Relaxed point defects in Th2CuAu3 (P6/mmm)

Each is one defect in a periodic cell, named by the atoms that it adds and removes. Nearby atoms may have rearranged, and its site needn't be the most stable one. Unless it was free, the lattice is the bulk crystal's, which may come from another functional.

One Cu vacancy (Au24Cu7Th16), relaxed in PBEsol:
47
Lattice="-9.274 0 0 4.637 -8.0316 0 0 0 13.6829" pbc="T T T"
Au -2.263 -6.661 1.71
Au 2.263 -6.661 1.71
Cu 0 -5.354 1.71
Au -4.637 -5.169 1.71
Au 0 -2.742 1.71
Au -6.795 -1.431 1.71
Au -2.479 -1.431 1.71
Th 0 -8.007 3.44
Th -2.298 -4.028 3.44
Th 2.298 -4.028 3.44
Th 0 0 3.429
Au -2.25 -6.654 5.123
Au 2.25 -6.654 5.123
Cu 0 -5.354 5.113
Au -4.637 -5.263 5.111
Au 0 -2.756 5.123
Au -6.876 -1.384 5.111
Au -2.398 -1.384 5.111
Cu -4.637 -2.677 5.224
Th 0 -8.024 6.844
Th -2.312 -4.019 6.844
Th 2.312 -4.019 6.844
Th 0 0 6.834
Au -2.247 -6.652 8.552
Au 2.247 -6.652 8.552
Cu 0 -5.354 8.552
Au -4.637 -5.27 8.552
Au 0 -2.76 8.552
Cu -4.637 -2.677 8.552
Au -6.882 -1.381 8.552
Au -2.392 -1.381 8.552
Th 0 -8.024 10.26
Th -2.312 -4.019 10.26
Th 2.312 -4.019 10.26
Th 0 0 10.27
Cu -4.637 -2.677 11.88
Au -2.25 -6.654 11.981
Au 2.25 -6.654 11.981
Cu 0 -5.354 11.991
Au -4.637 -5.263 11.992
Au 0 -2.756 11.981
Au -6.876 -1.384 11.992
Au -2.398 -1.384 11.992
Th 0 -8.007 13.664
Th -2.298 -4.028 13.664
Th 2.298 -4.028 13.664
Th 0 0 13.675
